Relaxed surfaces of CsCd4Al5Te12 (P1)

Miller indices refer to the conventional cell with roughly a = 9.6 Å, b = 9.6 Å, c = 9.6 Å, alpha = 107.5°, beta = 107.5°, gamma = 107.5°. A slab's termination, or an adsorbate's site, needn't be the most stable one. Unless it was free, the lattice is the bulk crystal's, which may come from another functional.

A (110) slab (15 Al, 12 Cd, 3 Cs and 36 Te atoms), relaxed in r2SCAN+rVV10 with the first 25 atoms held:
66
Lattice="9.5479 0 0 0.2357 15.3116 0 0 0 30.603" pbc="T T F"
Cd 7.04 11.571 12.791
Te 8.815 9.467 13.001
Te 7.866 14.181 13.332
Te 6.79 2.699 13.586
Al 4.889 4.492 13.563
Te 6.033 6.795 13.985
Cd 3.905 8.658 14.02
Te 4.809 11.269 14.443
Cs 4.183 15.111 14.891
Te 3.006 3.569 15.027
Cd 1.125 5.653 14.954
Al 0.189 9.702 15.374
Al 8.92 13.858 15.711
Te 1.288 12.074 15.85
Te 2.071 8.059 15.991
Te 0.377 0.773 16.111
Cd 7.892 2.72 16.183
Al 6.881 6.755 16.445
Al 5.949 10.964 16.706
Te 8.828 5.188 17.017
Te 7.817 9.158 17.105
Te 6.843 13.366 17.212
Cd 4.098 3.798 17.602
Te 5.872 1.694 17.812
Te 4.923 6.408 18.144
Te 2.169 3.161 7.913
Te 1.621 5.872 8.253
Te 0.203 10.223 8.447
Te 9.071 14.523 9.072
Al 8.256 12.056 9.201
Te 7.876 3.692 9.327
Cd 6.884 1.221 9.561
Cs 7.028 7.428 9.892
Te 5.976 11.268 10.052
Al 2.78 2.467 10.307
Cd 4.149 13.261 10.479
Te 4.539 0.577 10.771
Al 2.158 6.196 10.779
Te 4.21 4.578 11.033
Cd 1.162 10.283 11.085
Te 3.315 8.501 11.216
Al 0.295 14.603 11.606
Al 8.588 3.472 11.767
Te 2.046 12.783 12.148
Te 1.016 1.697 12.182
Te 9.623 5.817 12.343
Te 4.045 10.225 18.402
Al 2.158 12.089 18.417
Te 3.434 14.374 18.635
Cd 0.974 0.812 18.854
Te 1.795 3.482 19.271
Cs 1.022 7.309 19.861
Cd 7.842 13.254 19.887
Al 6.821 2.101 20.221
Te 0.438 11.368 20.232
Al 5.972 6.149 20.615
Cd 5.65 10.327 20.692
Te 8.695 0.341 20.899
Te 7.796 4.335 20.958
Al 3.467 3.503 21.153
Al 4.051 14.369 21.236
Te 7.166 8.26 21.501
Cd 1.635 13.548 21.689
Te 4.829 1.437 21.981
Te 5.974 12.759 21.973
Te 3.882 5.745 22.197

A (110) slab (25 Al, 20 Cd, 5 Cs and 60 Te atoms), relaxed in r2SCAN+rVV10 with the first 44 atoms held:
110
Lattice="9.5479 0 0 0.2357 15.3116 0 0 0 40.2254" pbc="T T F"
Al 0.189 9.702 15.374
Al 8.92 13.858 15.711
Te 1.288 12.074 15.85
Te 2.071 8.059 15.991
Te 0.377 0.773 16.111
Cd 7.892 2.72 16.183
Al 6.881 6.755 16.445
Al 5.949 10.964 16.706
Te 8.828 5.188 17.017
Te 7.817 9.158 17.105
Te 6.843 13.366 17.212
Cd 4.098 3.798 17.602
Te 5.872 1.694 17.812
Te 4.923 6.408 18.144
Te 4.083 10.238 18.398
Al 2.182 12.031 18.374
Cd 0.962 0.886 18.831
Te 3.327 14.334 18.797
Te 1.866 3.496 19.254
Cs 1.241 7.338 19.702
Te 0.3 11.108 19.839
Cd 7.967 13.192 19.765
Al 6.794 1.929 20.185
Al 5.977 6.086 20.523
Te 7.894 4.302 20.661
Te 8.676 0.287 20.803
Te 7.218 8.312 20.922
Cd 5.185 10.259 20.994
Al 4.175 14.294 21.256
Al 3.006 3.192 21.517
Te 6.121 12.727 21.828
Te 4.875 1.386 21.917
Te 3.901 5.593 22.023
Cd 1.391 11.337 22.413
Te 3.165 9.233 22.624
Te 2.217 13.947 22.955
Te 1.141 2.465 23.209
Al 8.787 4.259 23.185
Te 0.384 6.562 23.608
Cd 7.804 8.425 23.642
Te 8.708 11.035 24.065
Cs 8.082 14.877 24.513
Te 6.905 3.335 24.65
Cd 5.024 5.419 24.576
Te 2.265 3.107 7.88
Te 1.698 5.813 8.209
Te 0.23 10.178 8.395
Te 9.125 14.479 8.999
Al 8.29 12.02 9.138
Te 7.94 3.649 9.259
Cd 6.947 1.178 9.505
Cs 7.05 7.377 9.831
Te 6.002 11.224 9.96
Al 2.859 2.429 10.28
Cd 4.18 13.213 10.424
Te 4.604 0.524 10.713
Al 2.212 6.14 10.735
Cd 1.152 10.249 11.045
Te 4.265 4.54 11.05
Te 3.327 8.474 11.121
Al 0.339 14.556 11.539
Al 8.665 3.437 11.694
Te 1.073 1.647 12.13
Te 2.083 12.735 12.096
Te 0.114 5.787 12.29
Cd 7.028 11.488 12.717
Te 8.819 9.414 12.963
Te 7.901 14.129 13.233
Te 6.873 2.653 13.505
Al 4.97 4.453 13.594
Cd 3.841 8.6 13.897
Te 6.054 6.797 13.964
Te 4.813 11.223 14.387
Cs 4.204 15.126 14.751
Cd 1.109 5.647 14.921
Te 3.024 3.562 15.013
Al 4.065 9.458 25.04
Al 3.245 13.638 25.388
Te 5.97 7.82 25.64
Te 5.157 11.835 25.588
Te 4.223 0.572 25.781
Cd 2.155 2.498 25.885
Al 1.184 6.518 26.139
Al 0.25 10.74 26.384
Te 3.17 4.961 26.651
Te 2.154 8.941 26.811
Te 1.194 13.13 26.945
Cd 7.966 3.634 27.272
Te 0.197 1.504 27.605
Te 8.815 6.231 27.892
Te 7.905 10.008 28.096
Al 6.031 11.881 28.142
Te 7.304 14.174 28.314
Cd 4.837 0.608 28.517
Te 5.67 3.279 28.942
Cs 4.873 7.097 29.535
Cd 2.19 13.038 29.614
Al 1.172 1.928 29.989
Te 4.329 11.16 29.974
Al 0.326 5.953 30.364
Cd 9.511 10.128 30.383
Te 3.043 0.142 30.599
Te 2.163 4.159 30.706
Al 7.337 3.301 30.832
Al 7.934 14.186 30.912
Te 1.493 8.083 31.228
Cd 5.523 13.373 31.4
Te 8.696 1.249 31.701
Te 0.286 12.56 31.668
Te 7.746 5.542 31.884

A (1-43) slab (25 Al, 20 Cd, 5 Cs and 60 Te atoms), relaxed in r2SCAN+rVV10 with the first 22 atoms held:
110
Lattice="10.3849 0 0 4.1524 31.5147 0 0 0 25.3641" pbc="T T F"
Te 3.781 13.585 12.488
Te 10.467 11.177 12.564
Te 7.636 15.56 12.641
Te 10.489 3.563 12.697
Al 6.321 13.349 12.664
Al 6.524 20.592 12.701
Te 7.3 23.088 12.739
Cd 13.597 25.318 12.65
Al 6.619 27.916 12.722
Te 6.845 0.86 12.808
Al 9.377 1.182 12.786
Cs 3.666 6.05 12.778
Te 6.855 8.361 12.771
Cd 9.646 8.498 12.754
Cd 2.872 10.997 12.799
Al 2.96 18.22 12.75
Te 3.849 20.687 12.775
Cd 10.119 23.059 12.83
Te 4.021 28.024 12.808
Te 7.915 30.126 12.805
Te 10.738 17.972 12.873
Te 10.859 25.775 12.876
Te 3.748 5.852 7.693
Te 3.766 13.386 7.699
Te 10.448 11.153 7.753
Te 7.176 1.056 7.904
Te 10.679 17.977 8.096
Te 7.642 30.584 8.054
Te 7.464 15.633 8.173
Te 3.912 20.644 8.202
Te 10.398 25.717 8.153
Te 3.794 28.161 8.201
Te 10.447 3.628 8.28
Te 6.928 8.573 8.338
Cs 7.641 22.877 8.597
Cd 2.604 11.145 8.703
Al 5.981 13.728 8.751
Al 10.095 30.609 8.797
Al 2.505 3.974 8.907
Al 5.959 6.255 8.852
Cd 9.748 8.874 8.882
Al 2.573 18.594 8.86
Cd 13.009 25.619 8.875
Cd 6.46 28.266 8.921
Cs 10.721 14.576 10.101
Cd 6.279 2.11 10.285
Al 9.659 4.82 10.43
Te 7.242 19.606 10.417
Al 3.109 21.759 10.398
Te 10.927 22.017 10.356
Te 4.33 24.088 10.351
Te 10.175 0.151 10.489
Te 7.23 12.086 10.481
Cd 6.433 16.909 10.455
Cd 10.043 19.331 10.494
Al 10.055 26.597 10.527
Al 13.606 29.132 10.546
Te 10.894 7.08 10.633
Te 3.551 9.317 10.598
Al 6.085 9.732 10.603
Te 3.559 16.873 10.57
Te 7.034 4.858 10.702
Te 7.414 26.428 10.705
Cd 6.738 31.496 10.659
Te 3.527 2.684 10.835
Te 10.939 29.135 10.771
Te 6.947 4.911 14.687
Te 3.427 2.578 14.781
Al 9.513 4.864 14.814
Al 9.703 12.233 14.825
Te 10.674 14.632 14.757
Te 10.938 7.028 14.883
Al 6.228 9.798 14.927
Te 7.473 26.65 14.902
Te 14.335 31.31 14.891
Te 7.037 12.283 15.021
Cd 6.586 16.773 14.957
Te 3.818 17.256 15.034
Al 9.959 19.446 14.957
Te 7.326 19.535 14.963
Te 3.872 23.969 14.973
Te 3.601 9.459 15.1
Cd 3.145 14.546 15.124
Te 11.139 21.756 15.103
Al 6.452 24.121 15.081
Cd 6.828 31.329 15.138
Cd 6.216 2.208 15.226
Cs 10.994 28.946 15.411
Cd 9.544 8.686 16.518
Al 9.187 1.412 16.595
Al 2.702 11.41 16.567
Al 9.516 16.128 16.584
Al 2.535 3.883 16.734
Cd 9.703 23.53 16.746
Al 6.363 28.23 16.715
Cd 5.833 6.22 16.836
Cd 13.275 25.817 16.775
Cs 4.05 20.61 16.972
Te 10.547 11.193 17.146
Te 10.295 3.74 17.155
Te 10.712 18.283 17.165
Te 6.911 8.771 17.271
Te 7.041 23.159 17.337
Te 7.258 15.504 17.379
Te 7.855 30.157 17.393
Te 3.986 13.279 17.484
Te 6.98 1.053 17.638
Te 4.065 28.163 17.623
Te 10.756 25.812 17.72
Te 3.506 5.678 18.156

A (1-43) slab (40 Al, 32 Cd, 8 Cs and 96 Te atoms), relaxed in r2SCAN+rVV10 with the first 63 atoms held:
176
Lattice="10.3849 0 0 4.1524 31.5147 0 0 0 31.8115" pbc="T T F"
Te 7.3 23.088 12.739
Al 6.619 27.916 12.722
Te 6.845 0.86 12.808
Al 9.377 1.182 12.786
Cs 3.666 6.05 12.778
Te 6.855 8.361 12.771
Cd 9.646 8.498 12.754
Cd 2.872 10.997 12.799
Al 2.96 18.22 12.75
Te 3.849 20.687 12.775
Cd 10.119 23.059 12.83
Te 4.021 28.024 12.808
Te 7.915 30.126 12.805
Te 10.738 17.972 12.873
Te 10.859 25.775 12.876
Te 7.053 5.101 14.637
Te 3.355 2.693 14.713
Al 9.593 4.864 14.813
Te 10.908 7.076 14.79
Cd 6.484 16.834 14.8
Te 7.528 26.593 14.846
Cd 2.533 0.014 14.903
Cd 6.145 2.513 14.948
Al 6.233 9.736 14.899
Al 9.796 12.108 14.85
Te 7.121 12.203 14.924
Te 10.572 14.604 14.888
Al 9.891 19.431 14.871
Al 6.416 24.212 14.935
Cs 11.091 29.08 14.927
Te 14.28 31.391 14.921
Te 3.626 9.488 15.022
Cd 3.006 14.574 14.98
Te 3.747 17.29 15.025
Te 7.293 19.54 14.957
Te 11.188 21.641 14.955
Te 3.885 23.891 14.957
Te 4.093 28.131 16.787
Cd 9.757 8.35 16.949
Te 10.78 25.723 16.863
Te 7.948 30.106 16.939
Al 9.505 1.252 17.049
Al 2.683 3.624 16.999
Te 3.459 6.119 17.037
Al 2.779 10.947 17.02
Te 10.801 18.109 16.995
Al 6.633 27.895 16.962
Te 10.393 3.719 17.073
Cd 6.279 6.09 17.129
Te 10.566 11.056 17.107
Te 4.075 13.157 17.104
Te 7.157 15.406 17.106
Al 9.689 15.728 17.084
Cs 3.978 20.596 17.076
Te 7.167 22.907 17.07
Cd 9.958 23.045 17.052
Cd 13.569 25.543 17.097
Te 6.898 1.003 17.171
Te 7.019 8.806 17.174
Te 7.365 19.647 18.936
Te 3.667 17.239 19.012
Te 11.221 21.622 19.088
Cd 6.796 31.38 19.098
Te 3.736 5.84 7.668
Te 10.425 11.14 7.695
Te 3.717 13.395 7.693
Te 7.216 1.028 7.885
Te 7.665 30.558 8.016
Te 7.418 15.628 8.11
Te 10.648 17.959 8.092
Te 3.901 20.615 8.185
Te 10.407 25.689 8.152
Te 3.815 28.149 8.177
Te 10.442 3.618 8.255
Te 6.893 8.576 8.332
Cs 7.654 22.888 8.55
Cd 2.568 11.123 8.675
Al 5.943 13.715 8.723
Al 5.943 6.243 8.833
Cd 9.713 8.865 8.841
Al 2.544 18.582 8.847
Cd 13.029 25.633 8.847
Al 10.11 30.609 8.777
Al 2.498 3.955 8.878
Cd 6.481 28.261 8.905
Cs 10.696 14.492 9.996
Cd 6.306 2.088 10.273
Te 10.921 22.013 10.342
Te 4.336 24.058 10.31
Al 9.656 4.827 10.406
Cd 6.377 16.91 10.361
Te 7.242 19.602 10.379
Al 3.105 21.737 10.38
Te 10.196 0.129 10.493
Te 7.206 12.095 10.451
Cd 10.042 19.33 10.477
Al 10.06 26.592 10.515
Al 13.631 29.123 10.528
Te 10.878 7.097 10.582
Te 3.534 9.332 10.58
Al 6.072 9.716 10.615
Te 3.514 16.864 10.568
Cd 6.765 31.488 10.624
Te 7.028 4.847 10.672
Te 7.418 26.422 10.703
Te 3.548 2.659 10.792
Te 10.957 29.119 10.751
Te 10.46 11.193 12.526
Te 3.766 13.586 12.452
Te 10.485 3.585 12.644
Al 6.332 13.374 12.631
Te 7.613 15.601 12.56
Cd 13.62 25.273 12.604
Al 6.531 20.556 12.659
Cs 7.269 12.093 19.133
Al 9.912 19.418 19.122
Al 6.077 2.447 19.231
Te 3.67 9.645 19.217
Cd 2.884 14.55 19.22
Cd 6.467 17.059 19.243
Al 10.167 26.672 19.202
Te 7.461 26.762 19.249
Te 3.454 2.586 19.281
Te 7.34 4.707 19.317
Te 10.444 6.94 19.331
Al 2.606 7.189 19.27
Te 10.442 14.464 19.321
Al 6.588 24.273 19.256
Te 10.896 29.19 19.289
Te 10.283 0.349 19.35
Te 3.973 24.152 19.387
Cd 13.738 29.097 19.353
Te 7.034 8.655 21.229
Te 10.53 10.991 21.16
Te 3.886 20.711 21.226
Al 2.707 10.94 21.328
Al 2.909 18.3 21.271
Te 6.911 1.208 21.429
Te 3.406 5.851 21.403
Te 4.158 13.093 21.371
Al 9.805 15.905 21.436
Cd 10.212 22.804 21.443
Te 10.934 25.576 21.449
Te 10.628 18.392 21.49
Te 7.44 23.303 21.519
Al 13.57 25.552 21.515
Te 7.453 30.063 21.475
Te 7.178 15.552 21.578
Cd 6.754 20.582 21.571
Te 4.362 27.855 21.645
Al 10.03 30.205 21.629
Cd 6.287 5.899 21.65
Cd 9.818 8.291 21.743
Cs 10.425 3.532 21.9
Cd 2.731 14.756 22.97
Al 6.273 17.488 23.043
Al 2.395 7.484 23.086
Al 13.129 22.2 23.069
Al 5.803 2.806 23.234
Al 6.132 9.973 23.173
Cd 2.328 0.393 23.281
Cd 9.41 12.326 23.287
Cd 13.283 29.647 23.272
Cs 7.668 26.698 23.465
Te 3.516 9.806 23.649
Te 3.73 17.276 23.602
Te 3.96 24.34 23.678
Te 10.497 14.87 23.772
Te 7.299 4.726 23.915
Te 10.875 21.589 23.883
Te 10.634 29.208 23.868
Te 7.557 19.362 23.96
Te 10.193 0.408 24.232
Te 3.51 2.723 24.154
Te 10.584 7.14 24.156
Te 7.096 11.755 24.617
